Relaxed point defects in Pb2Ti3O8 (C2/m)

Each is one defect in a periodic cell, named by the atoms that it adds and removes. Nearby atoms may have rearranged, and its site needn't be the most stable one. Unless it was free, the lattice is the bulk crystal's, which may come from another functional.

N in place of one O atom (NO39Pb10Ti15, atomic moments summing to 0.9 μB), loosely relaxed in r2SCAN+rVV10:
65
Lattice="-7.8605 -2.9997 4.7954 2.5994 -2.9997 9.6758 -6.1068 8.9991 -0.0283" pbc="T T T"
O -1.138 1.339 0.591
O -5.805 2.939 1.863
O -5.662 5.925 2.274
Ti -6.957 4.556 2.397
Ti -6.882 7.441 2.43
O -8.191 6.011 2.55
O -2.095 2.973 2.624
O -2 -0.004 2.941
Pb -10.092 6.052 3.93
Pb -3.953 2.947 4.009
O -6.482 -1.596 4.218
O -6.654 1.6 4.229
O -6.605 4.321 4.267
O -0.299 -1.366 4.375
Ti -7.953 2.99 4.748
Ti -7.666 -3.001 4.906
Ti -1.643 -0.004 4.897
O -2.972 -1.354 5.327
O -2.93 1.379 5.342
O -9.222 1.619 5.304
O -9.237 4.359 5.279
O -3.08 4.61 5.33
Pb -5.6 0.053 5.577
Pb -11.653 2.973 5.579
Pb -5.601 5.902 5.647
O -7.538 3.021 6.694
N -7.264 -3.001 6.815
O -1.338 -0.01 6.805
O -7.41 0.062 7.064
O -7.51 5.984 7.051
Ti -2.675 -1.572 7.23
Ti -8.706 1.429 7.214
Ti -8.76 4.552 7.185
Ti -8.651 -1.476 7.257
Ti -2.561 1.58 7.261
O -3.944 -2.984 7.352
O -3.861 3.001 7.443
O -3.886 -0.01 7.691
O -10.045 3.014 7.663
O -3.841 5.982 7.75
Pb -5.846 -3.008 8.758
Pb 0.345 -0.108 8.935
Pb -5.695 3.093 8.872
O -2.287 -1.413 9.146
O -2.212 1.315 9.137
O -8.36 1.692 9.075
O -8.424 4.409 9.089
O -8.134 -1.672 9.163
Ti -3.573 -0.011 9.607
Ti -9.699 3.007 9.56
O -4.967 -1.344 10.099
O -4.819 1.393 10.135
O -11.071 4.346 10.094
O -4.614 4.624 10.219
Pb -1.322 -3.024 10.443
Pb -7.299 0.09 10.434
O -9.282 3.037 11.487
O -3.192 -2.992 11.783
O -9.194 0.004 11.879
Ti -4.467 -4.469 12.043
Ti -4.44 -1.572 12.036
Ti -10.463 1.471 12.036
O -5.715 -3.026 12.226
O -5.701 -0.006 12.521
O -9.911 1.668 13.88

N in place of one O atom (NO39Pb10Ti15, charge +3, atomic moments summing to 1.5 μB), loosely relaxed in r2SCAN+rVV10:
65
Lattice="-7.8605 -2.9997 4.7954 2.5994 -2.9997 9.6758 -6.1068 8.9991 -0.0283" pbc="T T T"
O -1.194 1.355 0.488
O -5.74 3.039 1.897
O -5.674 6.023 2.317
Ti -6.922 4.601 2.446
Ti -6.967 7.426 2.385
O -8.216 6.037 2.492
O -2.082 2.974 2.614
O -2.025 0.065 2.923
Pb -10.3 5.984 3.78
Pb -3.964 2.955 4.006
O -6.463 -1.617 4.243
O -6.642 1.647 4.214
O -6.606 4.359 4.281
O -0.519 -1.369 4.386
Ti -7.979 2.981 4.678
Ti -1.504 0.226 4.758
Ti -13.75 5.945 4.783
O -3.01 1.233 5.34
O -9.188 1.641 5.327
O -9.277 4.344 5.273
O -3.026 4.627 5.31
Pb -5.63 0.096 5.571
Pb -11.642 2.971 5.612
Pb -5.63 5.944 5.631
O -4.284 -2.213 6.283
O -7.379 -2.962 6.746
O -1.365 -0.119 6.725
O -7.471 3.052 6.669
O -7.647 6.027 6.892
O -7.432 0.039 6.995
Ti -8.646 -1.442 7.063
Ti -8.666 4.408 7.094
Ti -8.734 1.41 7.235
N -4.149 -2.964 7.278
Ti -2.618 1.601 7.26
O -3.871 2.996 7.392
Ti -2.437 -1.422 7.486
O -3.819 -0.048 7.732
O -9.987 3.005 7.656
O -3.801 5.96 7.747
Pb -5.719 3.108 8.828
Pb 0.397 0.005 8.886
Pb -5.957 -3.004 9.022
O -8.409 4.482 9.031
O -8.108 -1.569 9.139
O -2.183 1.357 9.093
O -8.27 1.728 9.057
O -2.1 -1.364 9.235
Ti -9.599 3.069 9.563
Ti -3.591 0.111 9.679
O -4.832 -1.296 10.135
O -4.794 1.444 10.132
O -10.956 4.314 10.165
O -4.631 4.629 10.176
Pb -1.224 -3.077 10.524
Pb -7.247 0.183 10.467
O -9.173 2.987 11.495
O -3.129 -2.985 11.839
O -9.216 -0.023 11.795
Ti -10.46 1.453 11.927
Ti -4.44 -4.437 12.046
Ti -4.348 -1.556 12.014
O -5.652 -2.997 12.172
O -5.682 0.054 12.497
O -9.823 1.695 13.883

N in place of one O atom (NO39Pb10Ti15, charge +2, atomic moments summing to 0.8 μB), loosely relaxed in r2SCAN+rVV10:
65
Lattice="-7.8605 -2.9997 4.7954 2.5994 -2.9997 9.6758 -6.1068 8.9991 -0.0283" pbc="T T T"
O -1.401 1.32 0.473
O -5.675 2.995 1.931
O -5.688 6.004 2.214
Ti -1.072 1.524 2.255
Ti -6.944 7.419 2.294
Ti -6.97 4.567 2.426
O -2.269 3.013 2.485
O -8.214 5.989 2.609
O -2.146 -0.06 2.899
Pb -10.166 5.973 3.946
Pb -4.179 3.01 3.975
O -6.609 -1.617 4.288
O -0.368 -1.36 4.302
O -6.562 1.605 4.282
O -6.463 4.299 4.291
N -1.146 1.66 4.61
Ti -1.772 -0.285 4.789
Ti -7.874 2.988 4.822
O -2.399 1.656 5.138
O -9.145 1.613 5.313
O -9.147 4.362 5.293
O -3.1 4.644 5.33
O -3.231 -1.314 5.367
Pb -11.626 3.038 5.628
Pb -5.729 -0.04 5.679
Pb -5.556 5.982 5.662
O -7.55 -2.97 6.718
O -1.409 -0.048 6.727
O -7.506 2.978 6.736
O -7.525 6.014 7.006
O -7.587 -0.118 7.132
Ti -8.805 1.415 7.223
Ti -2.618 4.43 7.175
Ti -8.725 4.558 7.197
Ti -2.694 -1.559 7.302
O -3.804 2.902 7.326
O -3.934 -3.017 7.444
Ti -2.455 1.546 7.391
O -3.824 0.077 7.746
O -10.019 2.97 7.679
O -3.881 5.96 7.708
Pb 0.324 0.011 8.826
Pb -5.709 2.952 8.765
Pb -5.759 -2.971 8.863
O -2.2 -1.368 9.128
O -8.335 1.649 9.105
O -8.328 4.344 9.072
O -2.088 1.361 9.167
Ti -9.643 3.007 9.589
Ti -3.511 -0.01 9.711
O -10.953 4.377 10.114
O -4.803 4.592 10.147
O -4.762 -1.342 10.172
O -4.746 1.385 10.186
Pb -1.277 -3.053 10.436
Pb -7.35 0.081 10.436
O -9.263 3.014 11.519
O -3.128 -3.02 11.888
O -9.115 0.063 11.95
Ti -4.389 -4.43 12.031
Ti -4.391 -1.569 12.09
O -5.653 -2.988 12.199
O -5.608 0.009 12.552
O -10.063 1.642 13.926
Ti -11.317 2.95 14.397

N in place of one O atom (NO79Pb20Ti30, charge -1), loosely relaxed in r2SCAN+rVV10:
130
Lattice="10.4599 5.9994 4.8804 -1.7537 11.9987 4.8237 2.5994 -8.9991 9.6758" pbc="T T T"
Ti 0.04 0 0.068
N 0.439 0 1.947
O 0.409 3.028 2.26
O 3.985 3.006 2.927
Pb 2.055 0.001 4.043
Pb 2.089 6.009 4.04
O 5.656 1.639 4.332
O 5.665 4.37 4.332
O -0.456 7.374 4.301
Ti 4.356 3.004 4.851
Ti 4.352 9.002 4.853
O 3.05 -1.657 5.373
O 3.053 1.658 5.37
O 3.061 4.376 5.362
O 9.177 4.627 5.391
O 9.181 7.376 5.392
O 3.052 7.639 5.368
O 3.051 10.367 5.371
Pb 0.503 3.022 5.639
Pb 0.496 9.008 5.626
Pb 6.627 6.002 5.658
O 4.737 3.006 6.773
O 4.728 9.001 6.775
O 4.74 -0.002 7.079
O 4.751 6.004 7.088
O 4.739 12 7.094
Ti 3.491 -4.566 7.26
Ti 3.473 -1.452 7.256
Ti 3.477 1.443 7.253
Ti 9.664 4.503 7.286
Ti 3.485 4.556 7.256
Ti 3.483 7.446 7.261
Ti 9.667 7.501 7.288
Ti 9.56 10.418 7.298
Ti 3.47 10.557 7.266
Ti 3.474 13.443 7.265
O 2.212 -5.998 7.427
O 2.213 -0.001 7.424
O 2.219 6.001 7.425
O 2.212 12.001 7.44
O 8.312 2.989 7.461
O 8.318 9.013 7.461
O 2.233 3.005 7.734
O 2.235 -2.999 7.751
O 8.323 -0.012 7.781
O 8.353 6.002 7.793
O 2.23 8.997 7.75
O 8.328 12.007 7.779
Pb 6.45 -2.998 8.901
Pb 6.471 3.004 8.891
Pb 0.341 6.007 8.852
Pb 6.476 8.992 8.89
Pb 6.458 14.998 8.898
O 3.897 1.637 9.143
O 3.901 4.368 9.145
O 3.91 -4.366 9.155
O 3.909 -1.634 9.153
O 10 1.358 9.188
O 10.024 4.63 9.223
O 10.024 7.369 9.223
O 3.903 7.629 9.152
O 3.9 10.36 9.155
O 10.012 10.649 9.188
Ti 2.609 -3.001 9.684
Ti 8.707 -0.002 9.7
Ti 2.593 3.003 9.664
Ti 8.726 5.999 9.713
Ti 2.602 8.995 9.677
Ti 8.708 12.004 9.705
O 1.288 -1.646 10.184
O 7.403 -1.366 10.225
O 7.406 1.364 10.224
O 1.292 1.64 10.166
O 1.29 4.365 10.168
O 7.41 4.638 10.23
O 7.41 7.36 10.231
O 1.303 7.63 10.19
O 7.401 10.634 10.219
O 7.4 13.363 10.222
Pb 4.853 -6.009 10.483
Pb 4.848 0.009 10.471
Pb 10.965 2.978 10.522
Pb 4.852 5.995 10.477
Pb 4.862 11.994 10.473
O 2.98 -2.979 11.595
O 9.077 -0.001 11.629
O 2.979 3 11.577
O 9.082 5.999 11.645
O 2.984 8.995 11.599
O 9.078 11.981 11.624
O 9.096 -2.996 11.946
O 2.982 -0.004 11.888
O 2.988 6.002 11.896
O 9.094 3 11.953
O 9.096 9 11.953
O 9.11 14.973 11.959
Ti 7.833 -4.443 12.116
Ti 7.831 -1.553 12.115
Ti 1.727 -1.444 12.077
Ti 1.701 1.456 12.079
Ti 7.829 1.556 12.115
Ti 7.83 4.447 12.117
Ti 1.703 4.536 12.082
Ti 7.83 7.562 12.118
Ti 7.832 10.455 12.113
Ti 7.801 13.587 12.118
O 6.565 -3 12.286
O 6.567 3 12.286
O 6.564 8.999 12.29
O 6.578 0.001 12.603
O 6.577 5.998 12.606
Pb 4.686 3.002 13.713
Pb 10.802 5.991 13.743
Pb 10.814 0.003 13.755
O 2.174 1.63 13.942
O 2.178 4.368 13.944
O 8.255 -1.365 14.011
O 8.252 1.364 14.009
O 8.256 4.634 14.016
O 8.257 7.358 14.012
O 8.26 10.638 14.01
Ti 6.955 5.997 14.53
O 5.651 4.634 15.047
O 5.654 7.364 15.047
O 11.767 1.635 15.072
Pb 9.214 2.994 15.336
Pb 9.218 8.999 15.33
O 7.327 6 16.452
O 10.91 6.001 17.121
O 10.949 9 17.414

Cu in place of one Pb atom (CuO40Pb9Ti15, charge -1), loosely relaxed in r2SCAN+rVV10:
65
Lattice="-7.8605 -2.9997 4.7954 2.5994 -2.9997 9.6758 -6.1068 8.9991 -0.0283" pbc="T T T"
O -1.301 1.377 0.487
O -5.729 3.023 1.888
O -5.753 6.011 2.198
Ti -7.033 4.558 2.38
Ti -6.986 7.462 2.371
O -2.156 3.009 2.543
O -8.281 5.997 2.509
O -2.196 0.007 2.858
Pb -4.038 3.032 4
Pb -10.149 5.966 3.97
O -6.524 -1.675 4.284
O -0.592 -1.38 4.285
O -6.497 1.675 4.279
O -6.563 4.402 4.274
Ti -1.857 0.005 4.782
Ti -7.812 2.997 4.813
O -3.173 -1.351 5.339
O -3.163 1.357 5.334
O -9.123 1.629 5.306
O -9.162 4.344 5.318
O -3.066 4.661 5.338
Pb -5.589 6.108 5.539
Pb -5.585 -0.021 5.626
Pb -11.747 2.999 5.592
O -7.531 -3 6.724
O -1.428 0.003 6.706
O -7.466 2.994 6.722
O -7.488 6.02 6.989
O -7.483 -0.013 7.065
Ti -2.671 -1.559 7.218
Ti -8.72 -1.453 7.213
Ti -8.756 1.436 7.214
Ti -2.653 1.549 7.229
Ti -2.629 4.433 7.22
Ti -8.748 4.564 7.189
O -3.909 -3.017 7.417
O -3.902 3.008 7.396
O -3.908 0.023 7.722
O -9.973 2.977 7.694
O -3.878 6.01 7.707
Pb -5.799 2.998 8.826
Pb 0.341 0.022 8.867
Cu -4.83 -3.007 9.108
O -8.434 -1.631 9.089
O -2.214 -1.353 9.107
O -2.23 1.378 9.118
O -8.299 1.616 9.111
O -8.278 4.348 9.091
Ti -3.533 -0.009 9.649
Ti -9.606 3.003 9.623
Ti 2.586 -2.994 9.663
O -10.886 4.381 10.148
O -4.842 4.654 10.138
O -4.805 -1.388 10.177
O -4.846 1.34 10.163
Pb -1.223 -2.986 10.441
Pb -7.34 -0.102 10.361
O -9.225 2.977 11.55
O -9.237 -0.014 11.821
O -3.101 -2.997 11.894
Ti -4.378 -4.452 12.06
Ti -4.368 -1.559 12.056
O -5.615 -2.999 12.302
O -5.631 0.002 12.554
O -10.084 1.613 13.918

Cu in place of one Pb atom (CuO40Pb9Ti15, charge +1), loosely relaxed in r2SCAN+rVV10:
65
Lattice="-7.8605 -2.9997 4.7954 2.5994 -2.9997 9.6758 -6.1068 8.9991 -0.0283" pbc="T T T"
O -1.189 1.359 0.621
O -5.644 5.918 2.203
Ti -6.937 4.542 2.416
Ti -6.802 7.461 2.358
O -1.989 2.908 2.727
O -8.106 6.072 2.672
O -1.83 0.001 3.024
Pb -3.924 2.898 3.993
Pb -10.029 6.092 3.97
O -6.596 -1.591 4.218
O -6.692 1.58 4.234
O -6.556 4.264 4.224
O 0.11 -1.205 4.436
Ti -7.945 2.964 4.809
Ti -13.854 5.994 4.762
Ti -1.532 0.026 4.97
O -9.203 4.38 5.234
O -2.7 -1.411 5.269
O -2.744 1.419 5.303
O -9.234 1.623 5.348
O -3.21 4.663 5.292
Pb -11.659 2.989 5.517
Pb -5.638 0.014 5.55
Pb -5.533 5.868 5.674
O -7.312 -3.011 6.694
O -7.534 3.015 6.701
O -1.299 0.022 6.886
O -7.372 0.072 7.066
O -7.49 5.961 7.145
O -3.919 -2.934 7.194
Ti -2.631 -1.603 7.233
Ti -8.552 -1.485 7.187
Ti -2.632 4.447 7.198
Ti -8.863 4.617 7.161
Ti -8.702 1.454 7.264
Ti -2.583 1.556 7.313
O -3.902 2.983 7.375
O -3.903 0.007 7.621
O -10.087 3.01 7.612
O -3.968 5.982 7.75
Pb -5.74 3.093 8.814
Pb 0.286 -0.075 8.987
O -8.43 1.766 9.107
O -8.558 4.456 9.093
O -7.748 -1.807 9.235
O -2.395 -1.424 9.156
O -2.358 1.31 9.167
Ti -3.751 -0.088 9.542
Ti -9.829 3.095 9.506
Cu -6.327 -3.005 9.569
O -5.126 -1.486 10.09
O -4.981 1.327 10.125
O -11.237 4.492 10.079
O -4.672 4.601 10.238
Pb -1.445 -3.018 10.446
Pb -7.257 0.13 10.473
O -9.422 3.08 11.443
O -3.311 -0.1 11.479
O -3.285 -2.998 11.804
O -9.229 0.04 11.926
Ti -4.535 -4.431 12.026
Ti -4.549 -1.55 12.051
O -5.815 -3.012 12.27
O -5.746 0.003 12.523
O -10.008 1.685 13.855

Cu in place of one Pb atom (CuO40Pb9Ti15, charge +3), loosely relaxed in r2SCAN+rVV10:
65
Lattice="-7.8605 -2.9997 4.7954 2.5994 -2.9997 9.6758 -6.1068 8.9991 -0.0283" pbc="T T T"
O -1.33 1.345 0.623
O -5.625 5.958 2.143
Ti -6.835 7.461 2.309
Ti -6.897 4.555 2.379
O -2.014 2.913 2.677
O -8.071 6.019 2.717
O -8.179 3.079 2.945
O -1.837 -0.036 3.03
Pb -4.081 2.904 3.938
Pb -9.951 6.04 4.011
O -6.746 -1.646 4.194
O -6.519 1.615 4.27
O -6.318 4.389 4.37
O 0.092 -1.266 4.502
Ti -7.742 2.969 4.9
Ti -1.578 0.041 4.96
O -2.702 -1.415 5.282
O -2.827 1.383 5.29
O -9.1 1.656 5.35
O -9.038 4.386 5.266
O -3.488 4.82 5.261
Pb -11.691 3.095 5.47
Pb -5.633 -0.1 5.568
Pb -5.413 5.957 5.651
O -7.391 -3.029 6.606
O -7.44 2.996 6.78
O -1.269 0.059 6.858
O -7.251 5.967 7.013
O -7.394 0.035 7.055
O -3.743 -2.946 7.243
Ti -2.508 -1.585 7.233
Ti -8.571 -1.493 7.19
Ti -8.752 1.403 7.205
Ti -2.649 1.561 7.23
Ti -2.723 4.431 7.178
Ti -8.754 4.573 7.159
O -3.978 2.939 7.305
O -3.842 -0.027 7.633
O -10.025 3.029 7.572
O -4.204 5.984 7.641
Pb -5.784 2.995 8.804
Pb 0.246 0.008 8.998
O -8.524 4.434 9.125
O -7.786 -1.813 9.206
O -2.273 -1.416 9.152
O -2.33 1.351 9.152
O -8.527 1.677 9.161
Ti -9.73 3.034 9.477
Cu -6.387 -3.009 9.641
Ti -3.573 -0.029 9.553
Ti -3.632 6.001 9.578
O -5.163 -1.546 10.15
O -11.472 4.502 10.145
O -4.883 1.31 10.195
O -4.84 4.592 10.241
Pb -1.37 -3.028 10.515
Pb -7.246 0.091 10.514
O -9.543 3.073 11.429
O -3.222 -0.116 11.488
O -3.3 -3.019 11.797
O -9.312 0.075 11.843
Ti -4.534 -4.373 12.05
Ti -4.548 -1.525 12.052
O -5.794 -2.933 12.364
O -10.247 1.654 13.793

Cu in place of one Pb atom (CuO40Pb9Ti15, atomic moments summing to 1 μB), loosely relaxed in r2SCAN+rVV10:
65
Lattice="-7.8605 -2.9997 4.7954 2.5994 -2.9997 9.6758 -6.1068 8.9991 -0.0283" pbc="T T T"
O -1.31 1.387 0.483
O -5.733 3.003 1.879
O -5.763 5.999 2.167
Ti -7.055 4.55 2.373
Ti -6.986 7.445 2.364
O -2.15 3.013 2.541
O -8.29 5.985 2.497
O -2.211 0 2.85
Pb -4.04 3.052 3.987
Pb -10.148 5.934 3.971
O -6.514 -1.682 4.289
O -0.61 -1.389 4.269
O -6.462 1.684 4.295
O -6.538 4.407 4.268
Ti -1.877 -0.009 4.745
Ti -7.788 3.021 4.822
O -3.189 -1.364 5.335
O -3.179 1.348 5.33
O -9.088 1.622 5.309
O -9.127 4.346 5.323
O -3.078 4.715 5.333
Pb -5.557 6.138 5.532
Pb -11.749 3.02 5.587
Pb -5.57 -0.033 5.657
O -7.543 -3.009 6.724
O -1.452 -0.013 6.703
O -7.445 3.013 6.731
O -7.475 6.024 6.979
O -7.479 -0.018 7.091
Ti -8.7 -1.453 7.214
Ti -2.621 -1.542 7.189
Ti -8.769 1.424 7.191
Ti -2.688 1.559 7.195
Ti -2.648 4.439 7.218
Ti -8.707 4.544 7.19
O -3.916 -3.052 7.42
O -3.925 3.018 7.373
O -3.915 0.007 7.722
O -9.948 2.98 7.699
O -3.877 6.043 7.701
Pb -5.815 2.963 8.827
Pb 0.375 0.037 8.862
Cu -4.661 -2.938 9.14
O -8.451 -1.642 9.09
O -2.272 -1.389 9.096
O -2.258 1.378 9.122
O -8.296 1.62 9.129
O -8.248 4.353 9.088
Ti -3.504 0.024 9.639
Ti -9.549 2.988 9.623
Ti 2.551 -2.999 9.664
O -10.825 4.492 10.115
O -4.868 4.661 10.126
O -4.832 -1.442 10.202
O -4.878 1.286 10.167
Pb -7.328 -0.129 10.394
Pb -1.168 -2.972 10.456
O -9.236 3 11.551
O -9.266 -0.014 11.809
O -3.064 -2.991 11.928
Ti -4.343 -4.439 12.105
Ti -4.322 -1.562 12.11
O -5.584 -2.993 12.332
O -5.613 -0.014 12.572
O -10.113 1.612 13.909

Cu in place of one Pb atom (CuO40Pb9Ti15, charge +2, atomic moments summing to 1 μB), loosely relaxed in r2SCAN+rVV10:
65
Lattice="-7.8605 -2.9997 4.7954 2.5994 -2.9997 9.6758 -6.1068 8.9991 -0.0283" pbc="T T T"
O -1.111 1.333 0.61
O -5.709 5.876 2.246
Ti -7.059 4.573 2.42
Ti -6.833 7.439 2.416
O -8.195 6.117 2.601
O -1.915 2.919 2.775
O -1.851 0.02 3.006
Pb -10.129 6.063 3.95
Pb -3.837 2.975 3.989
O -6.822 1.633 4.148
O -6.508 -1.594 4.245
O -6.775 4.301 4.215
O -0.063 -1.27 4.41
Ti -8.109 2.938 4.786
Ti -13.794 5.907 4.832
Ti -1.586 -0.043 4.937
O -2.878 -1.351 5.297
O -2.783 1.422 5.299
O -9.343 4.324 5.297
O -3.005 4.645 5.296
O -9.282 1.571 5.394
Pb -5.613 0.134 5.481
Pb -5.621 5.838 5.636
Pb -11.621 2.979 5.653
O -7.531 3.006 6.642
O -7.282 -3.046 6.744
O -1.305 0.012 6.854
O -7.321 0.032 6.997
O -7.527 5.998 7.076
Ti -2.758 -1.603 7.24
Ti -8.503 -1.489 7.187
Ti -2.499 1.553 7.202
Ti -8.816 4.593 7.184
O -3.942 -2.995 7.284
Ti -8.605 1.429 7.339
O -3.72 3.027 7.371
O -3.887 0.081 7.587
O -9.947 2.906 7.734
O -3.849 5.947 7.765
Pb -5.743 3.122 8.764
Pb 0.304 -0.133 9.012
O -8.434 4.417 9.094
O -2.529 -1.423 9.176
O -2.339 1.364 9.176
O -8.019 1.592 9.177
O -7.853 -1.705 9.268
Ti -3.638 0.083 9.517
Cu -6.371 -2.994 9.562
Ti -9.893 3.252 9.619
O -5.368 -1.391 10.139
O -5.17 1.288 10.09
O -11.208 4.474 10.062
O -4.613 4.587 10.225
Pb -7.129 0.041 10.41
Pb -1.435 -2.988 10.458
O -3.403 -0.045 11.46
O -9.323 3.144 11.464
O -3.316 -2.951 11.748
O -9.006 0.024 11.771
Ti -4.559 -1.574 11.99
Ti -10.344 1.455 11.979
Ti -4.538 -4.458 12.146
O -5.82 -3.069 12.295
O -5.954 0.039 12.413
O -9.877 1.659 13.865

Cr in place of one Ti atom (CrO40Pb10Ti14, charge +2), loosely relaxed in r2SCAN+rVV10:
65
Lattice="-7.8605 -2.9997 4.7954 2.5994 -2.9997 9.6758 -6.1068 8.9991 -0.0283" pbc="T T T"
O -1.112 1.262 0.513
O -5.743 3.001 1.884
O -5.72 5.976 2.187
Ti -6.933 4.492 2.343
Ti -7.025 7.375 2.41
O -2.151 2.987 2.509
O -8.263 6.017 2.5
O -2.054 0.01 2.85
Pb -4.031 2.983 3.99
Pb -10.099 6.013 3.965
O -0.432 -1.357 4.276
O -6.55 1.645 4.292
O -6.578 4.372 4.258
O -6.581 -1.754 4.38
Ti -7.87 3.011 4.749
Ti -1.747 0.043 4.813
Cr -7.596 -3.02 5.007
O -3.042 -1.35 5.297
O -3.052 1.375 5.343
O -9.207 1.653 5.287
O -9.188 4.369 5.289
O -3.105 4.636 5.352
Pb -5.542 0.03 5.637
Pb -11.649 2.942 5.596
Pb -5.646 6.001 5.598
O -7.288 -3.001 6.668
O -1.373 0.017 6.745
O -7.507 2.996 6.716
O -7.463 0.033 7.012
O -7.509 5.997 7.024
Ti -2.635 -1.545 7.2
Ti -8.792 -1.375 7.203
Ti -8.68 1.499 7.155
Ti -2.74 4.481 7.162
Ti -8.796 4.59 7.17
O -3.932 -2.98 7.35
Ti -2.57 1.592 7.269
O -3.912 2.999 7.451
O -3.914 -0.002 7.698
O -10.024 3.002 7.67
O -3.849 5.989 7.786
Pb -5.769 -2.983 8.852
Pb 0.357 -0.104 8.908
Pb -5.738 3.089 8.873
O -8.289 -1.625 9.074
O -2.259 -1.391 9.105
O -2.201 1.329 9.132
O -8.347 1.639 9.088
O -8.392 4.393 9.095
Ti -3.561 -0.027 9.596
Ti -9.573 2.992 9.588
O -4.834 1.359 10.139
O -4.822 -1.386 10.193
O -10.976 4.353 10.159
O -4.616 4.743 10.154
Pb -1.307 -2.999 10.446
Pb -7.353 0.02 10.452
O -9.275 2.997 11.529
O -3.135 -3.057 11.924
O -9.25 0.054 11.909
Ti -4.483 -4.503 11.998
Ti -4.366 -1.609 12.08
O -5.661 -3.012 12.281
O -5.633 -0.011 12.535
O -10.076 1.74 14.026

Cr in place of one Ti atom (CrO40Pb10Ti14, charge -2, atomic moments summing to 1.8 μB), loosely relaxed in r2SCAN+rVV10:
65
Lattice="-7.8605 -2.9997 4.7954 2.5994 -2.9997 9.6758 -6.1068 8.9991 -0.0283" pbc="T T T"
O -1.319 1.369 0.522
O -5.726 2.994 1.89
O -5.71 5.998 2.202
Ti -6.976 7.457 2.342
Ti -6.999 4.561 2.383
O -2.154 3.009 2.584
O -8.261 5.99 2.551
O -2.137 0.001 2.9
Pb -3.991 3.002 4.02
Pb -10.137 6.005 3.99
O -6.532 -1.634 4.264
O -0.451 -1.371 4.308
O -6.555 1.641 4.274
O -6.554 4.368 4.272
Ti -1.728 -0.005 4.819
Ti -7.866 3.003 4.796
Cr -13.963 5.999 4.764
O -3.065 -1.361 5.338
O -3.058 1.362 5.34
O -9.162 1.638 5.308
O -9.17 4.365 5.306
O -3.051 4.635 5.333
Pb -5.619 -0.009 5.592
Pb -11.721 3.013 5.565
Pb -5.601 6.004 5.601
O -7.506 -3.002 6.739
O -1.365 0 6.742
O -7.477 3.011 6.712
O -7.46 0 7.03
O -7.444 6 7.024
Ti -2.637 -1.56 7.223
Ti -8.732 -1.462 7.165
Ti -8.74 1.441 7.213
Ti -2.622 1.559 7.223
Ti -8.727 4.562 7.211
Ti -2.63 4.461 7.27
O -3.919 -2.998 7.412
O -3.903 3 7.408
O -3.887 -0.011 7.723
O -9.997 3.001 7.695
O -3.856 6 7.699
Pb -5.761 -3.004 8.836
Pb -5.748 3.007 8.845
Pb 0.364 -0.012 8.871
O -8.311 -1.635 9.104
O -2.192 -1.365 9.129
O -2.2 1.362 9.128
O -8.305 1.639 9.097
O -8.3 4.363 9.097
Ti -3.497 -0.004 9.638
Ti -9.635 3.006 9.618
O -10.913 4.371 10.129
O -4.809 -1.368 10.164
O -4.806 1.36 10.162
O -4.828 4.633 10.172
Pb -1.229 -3.007 10.446
Pb -7.37 0.003 10.415
O -9.225 2.998 11.536
O -3.102 -2.99 11.885
O -9.208 -0.011 11.852
Ti -4.385 -4.459 12.094
Ti -4.364 -1.561 12.053
O -5.65 -2.999 12.234
O -5.638 0.006 12.545
O -10.041 1.629 13.914

Cr in place of one Ti atom (CrO40Pb10Ti14, charge -1, atomic moments summing to 2.7 μB), loosely relaxed in r2SCAN+rVV10:
65
Lattice="-7.8605 -2.9997 4.7954 2.5994 -2.9997 9.6758 -6.1068 8.9991 -0.0283" pbc="T T T"
Cr -0.007 -0.001 0.009
O -1.325 1.367 0.544
O -5.737 2.992 1.906
O -5.725 5.994 2.219
Ti -7.011 4.565 2.397
Ti -6.977 7.455 2.353
O -2.149 3.007 2.591
O -8.262 5.99 2.559
O -2.15 -0.002 2.915
Pb -4 2.998 4.033
Pb -10.148 6.006 3.999
O -6.545 -1.634 4.273
O -0.456 -1.367 4.317
O -6.565 1.641 4.285
O -6.562 4.363 4.286
Ti -1.746 -0.009 4.821
Ti -7.872 3.003 4.802
O -9.163 1.638 5.324
O -9.175 4.363 5.321
O -3.067 4.639 5.346
O -3.064 -1.364 5.355
O -3.058 1.358 5.352
Pb -5.624 -0.012 5.602
Pb -11.733 3.009 5.571
Pb -5.608 6.006 5.609
O -7.491 3.012 6.726
O -7.516 -3.003 6.753
O -1.386 -0.004 6.764
O -7.478 0.002 7.048
O -7.48 5.998 7.048
Ti -8.731 -1.469 7.182
Ti -2.636 -1.55 7.243
Ti -8.752 1.435 7.225
Ti -2.626 1.563 7.236
Ti -8.745 4.549 7.221
Ti -2.654 4.467 7.28
O -3.901 -3 7.415
O -3.903 2.995 7.415
O -3.892 -0.014 7.734
O -9.996 3.003 7.698
O -3.865 6.001 7.709
Pb -5.777 -3.007 8.853
Pb 0.356 -0.015 8.892
Pb -5.758 3.01 8.858
O -8.315 -1.642 9.115
O -2.207 -1.365 9.14
O -2.218 1.36 9.134
O -8.327 1.638 9.107
O -8.32 4.362 9.107
Ti -9.641 3.007 9.639
Ti -3.512 -0.005 9.658
O -10.927 4.365 10.143
O -4.82 -1.363 10.175
O -4.814 1.359 10.175
O -4.835 4.632 10.188
Pb -7.382 0 10.426
Pb -1.235 -3.007 10.462
O -9.234 3.002 11.546
O -3.12 -2.99 11.899
O -9.232 -0.008 11.869
Ti -4.403 -4.457 12.109
Ti -4.371 -1.564 12.066
O -5.655 -2.993 12.243
O -5.645 0.01 12.554
O -10.055 1.63 13.918
